Relaxed crystal structures

U5Ge3 (P63/mcm), relaxed in PBE:
{"group": "P6_3/mcm", "cell": {"a": 8.54, "c": 5.473}, "sites": [["U", "4d", "1/3", "2/3", 0], ["U", "6g", 0.2334, 0, 0.25], ["Ge", "6g", 0.6065, 0, 0.25]]}

U2ZrP3 (I4/mmm), relaxed in PBE:
{"group": "I4/mmm", "cell": {"a": 3.876, "c": 16.305}, "sites": [["Zr", "2a", 0, 0, 0], ["U", "4e", 0, 0, 0.3341], ["P", "4e", 0, 0, 0.163], ["P", "2b", 0, 0, 0.5]]}

U2CoNiSn2 (P-4m2), relaxed in PBE:
{"group": "P-4m2", "cell": {"a": 4.501, "c": 6.362}, "sites": [["U", "2g", 0, 0.5, 0.2414], ["Co", "1a", 0, 0, 0], ["Ni", "1c", 0.5, 0.5, 0.5], ["Sn", "2g", 0, 0.5, 0.7464]]}
